Relaxed structures from a DFT study of Ni(CH3NC(CH3)NCH2) adsorbed on Ni-terminated δ-Ni2Si(100) (axes b < a < c)

They can include metastable forms and reference structures, such as a clean host or a free molecule. Learned potentials proposed many of the starting structures, and made any amorphous part.

A slab (C4H8N2Ni49Si24), relaxed in rev-vdW-DF2 with the first 32 atoms held:
87
Lattice="10.2355 0 0 -0.551 10.2207 0 0 0 25" pbc="T T F"
Ni 0.311 1.679 6
Ni 7.85 4.234 6
Ni 5.154 6.789 6
Ni 2.457 9.344 6
Ni 4.737 0.949 6.646
Ni 2.041 3.504 6.646
Ni 9.58 6.059 6.646
Ni 6.883 8.614 6.646
Si 9.008 0.055 6.872
Si 6.311 2.61 6.872
Si 3.615 5.165 6.872
Si 0.918 7.72 6.872
Si 2.542 1.332 7.232
Si -0.155 3.887 7.232
Si 7.384 6.443 7.232
Si 4.687 8.998 7.232
Ni 8.507 2.226 7.459
Ni 5.81 4.782 7.459
Ni 3.114 7.337 7.459
Ni 0.417 9.892 7.459
Ni 6.777 0.401 8.104
Ni 4.081 2.956 8.104
Ni 1.384 5.511 8.104
Ni 8.923 8.067 8.104
Ni 0.762 2.154 8.508
Ni 8.3 4.709 8.508
Ni 5.604 7.264 8.508
Ni 2.907 9.819 8.508
Ni 9.268 0.329 9.154
Ni 6.571 2.884 9.154
Ni 3.874 5.439 9.154
Ni 1.178 7.994 9.154
Si 2.293 3.763 9.197
Si 5.005 1.211 9.337
Si 9.83 6.352 9.344
Si 7.143 8.888 9.364
Si 8.738 2.454 9.8
Si 6.036 5.02 9.78
Si 3.329 7.578 9.79
Si 0.633 10.127 9.805
Ni 2.78 1.567 9.908
Ni 0.076 4.151 9.864
Ni 7.613 6.688 9.939
Ni 4.916 9.238 9.937
Ni 7.202 0.836 10.544
Ni 4.532 3.352 10.569
Ni 1.754 5.992 10.586
Ni 9.337 8.514 10.553
Ni 7.882 4.257 11.044
Ni 5.172 6.819 11.049
Ni 0.367 1.723 11.079
Ni 2.469 9.377 11.061
Ni 2.083 3.557 11.362
Ni 4.694 0.933 11.573
Ni 9.572 6.048 11.582
Ni 6.844 8.584 11.592
Si 3.589 5.137 12.033
Si 9.996 3.86 12.111
Si 2.536 1.291 12.229
Si 6.227 2.521 12.224
Ni 5.803 4.745 12.227
Ni 8.471 2.165 12.276
Si 7.366 6.42 12.265
Ni 3.069 7.315 12.255
Si 4.648 8.984 12.269
Ni 0.361 9.863 12.284
Si 8.357 10.177 12.348
Si 0.838 7.628 12.361
Ni 6.709 0.357 12.907
Ni 8.867 8.018 12.924
Ni 3.976 2.973 12.986
Ni 1.333 5.359 13.003
Ni 1.149 2.664 13.412
N 1.623 4.053 14.706
N 3.854 3.399 14.856
H 9.91 4.857 14.919
C 0.734 5.117 14.875
H 5.706 2.476 15.153
C 2.844 4.056 15.371
H 1.036 5.957 15.506
C 5.084 3.239 15.635
H 5.665 4.177 15.667
H 3.145 5.894 16.427
H 4.874 2.908 16.665
C 2.935 4.833 16.654
H 1.993 4.788 17.214
H 3.746 4.472 17.292

A slab (C4H8N2Ni49Si24), relaxed in rev-vdW-DF2 with the first 32 atoms held:
87
Lattice="10.2355 0 0 -0.551 10.2207 0 0 0 25" pbc="T T F"
Ni 0.311 1.679 6
Ni 7.85 4.234 6
Ni 5.154 6.789 6
Ni 2.457 9.344 6
Ni 4.737 0.949 6.646
Ni 2.041 3.504 6.646
Ni 9.58 6.059 6.646
Ni 6.883 8.614 6.646
Si 9.008 0.055 6.872
Si 6.311 2.61 6.872
Si 3.615 5.165 6.872
Si 0.918 7.72 6.872
Si 2.542 1.332 7.232
Si -0.155 3.887 7.232
Si 7.384 6.443 7.232
Si 4.687 8.998 7.232
Ni 8.507 2.226 7.459
Ni 5.81 4.782 7.459
Ni 3.114 7.337 7.459
Ni 0.417 9.892 7.459
Ni 6.777 0.401 8.104
Ni 4.081 2.956 8.104
Ni 1.384 5.511 8.104
Ni 8.923 8.067 8.104
Ni 0.762 2.154 8.508
Ni 8.3 4.709 8.508
Ni 5.604 7.264 8.508
Ni 2.907 9.819 8.508
Ni 9.268 0.329 9.154
Ni 6.571 2.884 9.154
Ni 3.874 5.439 9.154
Ni 1.178 7.994 9.154
Si 7.125 8.866 9.158
Si 9.849 6.321 9.344
Si 4.976 1.241 9.356
Si 2.305 3.773 9.378
Si 0.662 10.148 9.729
Si 8.728 2.475 9.787
Si 6.029 5.021 9.81
Si 3.346 7.57 9.813
Ni 0.077 4.127 9.947
Ni 7.635 6.685 9.906
Ni 4.914 9.256 9.88
Ni 2.766 1.575 9.965
Ni 4.492 3.393 10.549
Ni 1.81 5.929 10.536
Ni 7.101 0.907 10.569
Ni 9.45 8.51 10.586
Ni 7.886 4.296 11.046
Ni 0.347 1.66 11.057
Ni 5.238 6.845 11.106
Ni 2.369 9.349 11.094
Ni 6.957 8.664 11.315
Ni 4.698 0.889 11.599
Ni 1.991 3.46 11.61
Ni 9.54 6.076 11.586
Si 8.991 0.064 11.855
Si 4.596 8.962 12.145
Ni 8.454 2.224 12.218
Ni 3.091 7.252 12.245
Si 0.861 7.649 12.188
Si 2.5 1.279 12.301
Si -0.196 3.886 12.28
Ni 5.768 4.712 12.26
Si 3.524 5.041 12.35
Si 7.378 6.399 12.255
Si 6.212 2.465 12.362
Ni 0.333 9.857 12.57
Ni 6.828 0.217 12.949
Ni 4.023 2.878 12.922
Ni 1.323 5.477 12.905
Ni 8.802 8.105 12.975
Ni 6.124 7.897 13.422
C -0.169 9.79 14.529
N 8.797 9.146 14.586
N 6.47 9.331 14.704
H 0.411 0.608 14.884
H 0.637 9.17 14.946
C 7.724 9.716 15.122
H 4.423 9.237 15.168
C 5.348 9.606 15.629
H 5.769 0.461 15.829
H 7.94 1.48 15.895
C 8.394 0.527 16.21
H 9.441 0.706 16.473
H 5.495 9.075 16.585
H 7.869 0.193 17.117

A slab (C4H8N2Ni49Si24), relaxed in rev-vdW-DF2 with the first 32 atoms held:
87
Lattice="10.2355 0 0 -0.551 10.2207 0 0 0 25" pbc="T T F"
Ni 0.311 1.679 6
Ni 7.85 4.234 6
Ni 5.154 6.789 6
Ni 2.457 9.344 6
Ni 4.737 0.949 6.646
Ni 2.041 3.504 6.646
Ni 9.58 6.059 6.646
Ni 6.883 8.614 6.646
Si 9.008 0.055 6.872
Si 6.311 2.61 6.872
Si 3.615 5.165 6.872
Si 0.918 7.72 6.872
Si 2.542 1.332 7.232
Si -0.155 3.887 7.232
Si 7.384 6.443 7.232
Si 4.687 8.998 7.232
Ni 8.507 2.226 7.459
Ni 5.81 4.782 7.459
Ni 3.114 7.337 7.459
Ni 0.417 9.892 7.459
Ni 6.777 0.401 8.104
Ni 4.081 2.956 8.104
Ni 1.384 5.511 8.104
Ni 8.923 8.067 8.104
Ni 0.762 2.154 8.508
Ni 8.3 4.709 8.508
Ni 5.604 7.264 8.508
Ni 2.907 9.819 8.508
Ni 9.268 0.329 9.154
Ni 6.571 2.884 9.154
Ni 3.874 5.439 9.154
Ni 1.178 7.994 9.154
Si 4.987 1.221 9.326
Si 9.838 6.341 9.325
Si 2.307 3.761 9.368
Si 7.152 8.896 9.366
Si 8.722 2.465 9.775
Si 6.031 5.033 9.786
Si 3.333 7.569 9.812
Si 0.652 10.115 9.786
Ni 0.078 4.146 9.902
Ni 7.621 6.701 9.923
Ni 4.926 9.241 9.909
Ni 2.78 1.552 9.986
Ni 7.165 0.858 10.524
Ni 9.366 8.503 10.547
Ni 4.486 3.4 10.553
Ni 1.8 5.92 10.584
Ni 0.322 1.692 10.913
Ni 7.881 4.284 11.041
Ni 5.232 6.88 11.03
Ni 2.498 9.385 11.104
Ni 4.72 0.915 11.554
Ni 2.011 3.411 11.585
Ni 9.566 6.077 11.551
Ni 6.935 8.65 11.608
Ni 8.492 2.181 12.201
Si 6.3 2.575 12.153
Si 10.005 3.923 12.187
Ni 5.762 4.799 12.211
Ni 3.125 7.272 12.236
Si 4.712 8.974 12.226
Ni 0.391 9.886 12.242
Si 3.499 5.046 12.308
Si 7.382 6.447 12.254
Si 0.886 7.658 12.27
Si 2.577 1.25 12.526
Si 8.995 0.033 12.606
Ni 6.751 0.398 12.891
Ni 4.175 2.9 12.92
Ni 8.928 8.03 12.929
Ni 1.297 5.439 13.013
Ni 0.548 2.075 13.263
N 3.254 1.696 14.296
H 3.578 10.023 14.539
N 1.458 3.129 14.62
C 1.019 4.474 14.805
C 2.688 2.778 14.962
H -0.055 4.522 15.021
C 4.059 0.749 15.091
H 5.083 1.112 15.27
H 1.596 5.047 15.545
H 3.707 4.541 15.666
C 3.481 3.518 16.006
H 3.557 0.557 16.052
H 4.436 3.022 16.209
H 2.908 3.595 16.944

A slab (C4H8N2Ni49Si24), relaxed in rev-vdW-DF2 with the first 32 atoms held:
87
Lattice="10.2355 0 0 -0.551 10.2207 0 0 0 25" pbc="T T F"
Ni 0.311 1.679 6
Ni 7.85 4.234 6
Ni 5.154 6.789 6
Ni 2.457 9.344 6
Ni 4.737 0.949 6.646
Ni 2.041 3.504 6.646
Ni 9.58 6.059 6.646
Ni 6.883 8.614 6.646
Si 9.008 0.055 6.872
Si 6.311 2.61 6.872
Si 3.615 5.165 6.872
Si 0.918 7.72 6.872
Si 2.542 1.332 7.232
Si -0.155 3.887 7.232
Si 7.384 6.443 7.232
Si 4.687 8.998 7.232
Ni 8.507 2.226 7.459
Ni 5.81 4.782 7.459
Ni 3.114 7.337 7.459
Ni 0.417 9.892 7.459
Ni 6.777 0.401 8.104
Ni 4.081 2.956 8.104
Ni 1.384 5.511 8.104
Ni 8.923 8.067 8.104
Ni 0.762 2.154 8.508
Ni 8.3 4.709 8.508
Ni 5.604 7.264 8.508
Ni 2.907 9.819 8.508
Ni 9.268 0.329 9.154
Ni 6.571 2.884 9.154
Ni 3.874 5.439 9.154
Ni 1.178 7.994 9.154
Si 9.84 6.322 9.324
Si 5 1.233 9.374
Si 2.301 3.773 9.365
Si 7.139 8.897 9.355
Si 8.735 2.454 9.78
Si 6.026 5.018 9.785
Si 3.351 7.585 9.78
Si 0.643 10.132 9.794
Ni 2.779 1.581 9.941
Ni 7.617 6.699 9.909
Ni 4.922 9.257 9.94
Ni 0.085 4.126 9.957
Ni 7.204 0.836 10.542
Ni 4.479 3.418 10.548
Ni 1.825 5.944 10.53
Ni 9.325 8.509 10.603
Ni 7.88 4.264 10.939
Ni 0.345 1.727 11.048
Ni 5.217 6.841 11.031
Ni 2.518 9.403 11.048
Ni 9.55 6.053 11.543
Ni 4.75 0.972 11.612
Ni 2.008 3.484 11.614
Ni 6.881 8.592 11.603
Si 0.903 7.677 12.076
Ni 8.471 2.212 12.222
Ni 5.777 4.751 12.22
Si 7.362 6.447 12.228
Ni 3.127 7.318 12.213
Ni 0.406 9.881 12.226
Si 8.399 10.212 12.24
Si 2.54 1.324 12.271
Si -0.175 3.877 12.324
Si 3.546 5.092 12.28
Si 4.694 9.005 12.274
Si 6.275 2.582 12.497
Ni 6.761 0.381 12.917
Ni 4.044 2.932 12.933
Ni 1.346 5.525 12.879
Ni 8.984 8 13.059
Ni 8.086 4.6 13.321
N 9.033 7.309 14.832
C 9.084 8.669 14.941
N 8.007 5.226 15.109
H -0.173 9.136 15.095
H 8.213 9.233 15.304
H 7.251 3.316 15.509
C 8.348 6.416 15.575
C 7.404 4.265 16.036
H 6.422 4.609 16.404
H 8.058 4.07 16.904
C 8.065 6.788 17.01
H 6.98 6.788 17.195
H 8.464 7.78 17.243
H 8.511 6.06 17.703

A slab (C4H8N2Ni49Si24), relaxed in rev-vdW-DF2 with the first 32 atoms held:
87
Lattice="10.2355 0 0 -0.551 10.2207 0 0 0 25" pbc="T T F"
Ni 0.311 1.679 6
Ni 7.85 4.234 6
Ni 5.154 6.789 6
Ni 2.457 9.344 6
Ni 4.737 0.949 6.646
Ni 2.041 3.504 6.646
Ni 9.58 6.059 6.646
Ni 6.883 8.614 6.646
Si 9.008 0.055 6.872
Si 6.311 2.61 6.872
Si 3.615 5.165 6.872
Si 0.918 7.72 6.872
Si 2.542 1.332 7.232
Si -0.155 3.887 7.232
Si 7.384 6.443 7.232
Si 4.687 8.998 7.232
Ni 8.507 2.226 7.459
Ni 5.81 4.782 7.459
Ni 3.114 7.337 7.459
Ni 0.417 9.892 7.459
Ni 6.777 0.401 8.104
Ni 4.081 2.956 8.104
Ni 1.384 5.511 8.104
Ni 8.923 8.067 8.104
Ni 0.762 2.154 8.508
Ni 8.3 4.709 8.508
Ni 5.604 7.264 8.508
Ni 2.907 9.819 8.508
Ni 9.268 0.329 9.154
Ni 6.571 2.884 9.154
Ni 3.874 5.439 9.154
Ni 1.178 7.994 9.154
Si 7.121 8.869 9.158
Si 4.984 1.232 9.344
Si 2.296 3.783 9.378
Si 9.858 6.313 9.356
Si 8.75 2.485 9.729
Si 6.031 5.027 9.813
Si 3.341 7.568 9.81
Si 0.654 10.126 9.787
Ni 2.769 1.577 9.947
Ni 7.63 6.683 9.881
Ni 4.916 9.262 9.907
Ni 0.076 4.125 9.964
Ni 4.475 3.404 10.536
Ni 1.799 5.946 10.549
Ni 7.192 0.951 10.586
Ni 9.411 8.418 10.569
Ni 2.518 9.383 11.046
Ni 0.292 1.714 11.056
Ni 7.86 4.149 11.093
Ni 5.206 6.878 11.107
Ni 6.93 8.693 11.315
Ni 4.758 0.91 11.586
Ni 2 3.453 11.61
Ni 9.523 6.018 11.599
Si 9.019 0.04 11.855
Si 7.355 6.351 12.147
Si 6.244 2.55 12.187
Ni 5.728 4.755 12.244
Ni 0.419 9.84 12.217
Si 2.544 1.292 12.28
Si -0.205 3.845 12.3
Si 3.497 5.069 12.35
Ni 3.048 7.292 12.26
Si 4.646 8.989 12.257
Si 0.781 7.614 12.361
Ni 8.478 2.143 12.566
Ni 4.051 2.894 12.905
Ni 1.309 5.451 12.922
Ni 8.739 8.11 12.948
Ni 6.824 0.285 12.975
Ni 6.214 7.822 13.425
C 8.437 1.644 14.527
N 7.865 0.34 14.587
N 7.631 8.247 14.704
H 9.473 1.73 14.88
H 7.773 2.414 14.943
C 7.944 9.521 15.121
H 7.652 6.199 15.17
C 7.971 7.143 15.63
H 9.053 7.072 15.824
H -0.287 9.306 15.885
C 8.971 9.702 16.205
H 9.64 0.536 16.467
H 7.438 7.261 16.587
H 8.674 9.157 17.113
